Relaxed crystal structures

MgIBr (R3m), relaxed in rev-vdW-DF2:
{"group": "R3m", "cell": {"a": 4.021, "c": 39.322}, "sites": [["Mg", "3a", 0, 0, 0], ["Mg", "3a", 0, 0, 0.5002], ["I", "3a", 0, 0, 0.1228], ["I", "3a", 0, 0, 0.2892], ["Br", "3a", 0, 0, 0.7034], ["Br", "3a", 0, 0, 0.8703]]}

CdIBr (P3m1), relaxed in rev-vdW-DF2:
{"group": "P3m1", "cell": {"a": 4.148, "c": 6.54}, "sites": [["Cd", "1a", 0, 0, 0], ["I", "1b", "1/3", "2/3", 0.2689], ["Br", "1c", "2/3", "1/3", 0.7655]]}

BeIBr (Pmm2), relaxed in rev-vdW-DF2:
{"group": "Pmm2", "cell": {"a": 3.825, "b": 3.689, "c": 5.874}, "sites": [["Be", "1a", 0, 0, 0], ["I", "1c", 0.5, 0, 0.2523], ["Br", "1b", 0, 0.5, 0.7809]]}

BeIBr (P3m1), relaxed in rev-vdW-DF2:
{"group": "P3m1", "cell": {"a": 3.809, "c": 6.522}, "sites": [["Be", "1a", 0, 0, 0], ["I", "1a", 0, 0, 0.3372], ["Br", "1b", "1/3", "2/3", 0.8452]]}

BeBr2 (P3m1), relaxed in rev-vdW-DF2:
{"group": "P3m1", "cell": {"a": 3.663, "c": 6.173}, "sites": [["Be", "1a", 0, 0, 0], ["Br", "1a", 0, 0, 0.3218], ["Br", "1b", "1/3", "2/3", 0.83]]}

Al2I3Br3 (P31m), relaxed in rev-vdW-DF2:
{"group": "P31m", "cell": {"a": 6.689, "c": 6.557}, "sites": [["Al", "2b", "1/3", "2/3", 0], ["I", "3c", 0.334, 0, 0.2427], ["Br", "3c", 0.6239, 0, 0.7787]]}

AlIBr2 (Cm), relaxed in rev-vdW-DF2:
{"group": "Cm", "cell": {"a": 6.619, "b": 11.319, "c": 6.831, "beta": 108.45}, "sites": [["Al", "4b", 0, 0.1639, 0], ["I", "4b", 0.2469, 0.3311, 0.2487], ["Br", "2a", 0.2207, 0, 0.218], ["Br", "2a", 0.7916, 0, 0.7726], ["Br", "4b", 0.2406, 0.1837, 0.7781]]}

Al2I3Br3 (Cm), relaxed in rev-vdW-DF2:
{"group": "Cm", "cell": {"a": 6.703, "b": 11.611, "c": 6.821, "beta": 108.53}, "sites": [["Al", "4b", 0, 0.1667, 0], ["I", "4b", 0.2451, 0.3329, 0.2439], ["I", "2a", 0.2427, 0, 0.2503], ["Br", "2a", 0.8067, 0, 0.7746], ["Br", "4b", 0.2375, 0.189, 0.7753]]}

BeIBr (Cmmm), relaxed in rev-vdW-DF2:
{"group": "Cmmm", "cell": {"a": 7.853, "b": 8.292, "c": 5.768}, "sites": [["Be", "4k", 0, 0, 0.2603], ["I", "4g", 0.2419, 0, 0], ["Br", "4j", 0, 0.2063, 0.5]]}

BeIBr (Pmc21), relaxed in rev-vdW-DF2:
{"group": "Pmc2_1", "cell": {"a": 3.691, "b": 6.951, "c": 6.474}, "sites": [["Be", "2a", 0, 0.8408, 0.128], ["I", "2a", 0, 0.1656, 0.0021], ["Br", "2b", 0.5, 0.6825, 0.0215]]}

Hg2IBr (I4mm), relaxed in rev-vdW-DF2:
{"group": "I4mm", "cell": {"a": 4.811, "c": 11.534}, "sites": [["Hg", "2a", 0, 0, 0.113], ["Hg", "2a", 0, 0, 0.8852], ["I", "2a", 0, 0, 0.3524], ["Br", "2a", 0, 0, 0.6572]]}

BeIBr (Pmm2), relaxed in r2SCAN+rVV10:
{"group": "Pmm2", "cell": {"a": 3.831, "b": 3.694, "c": 5.889}, "sites": [["Be", "1a", 0, 0, 0], ["I", "1c", 0.5, 0, 0.2508], ["Br", "1b", 0, 0.5, 0.7834]]}

Cu2IBr (P-4m2), relaxed in rev-vdW-DF2:
{"group": "P-4m2", "cell": {"a": 4.166, "c": 5.796}, "sites": [["Cu", "2g", 0, 0.5, 0.263], ["I", "1a", 0, 0, 0], ["Br", "1c", 0.5, 0.5, 0.5]]}

MgIBr (P3m1), relaxed in rev-vdW-DF2:
{"group": "P3m1", "cell": {"a": 4.021, "c": 6.542}, "sites": [["Mg", "1a", 0, 0, 0], ["I", "1b", "1/3", "2/3", 0.2648], ["Br", "1c", "2/3", "1/3", 0.7792]]}
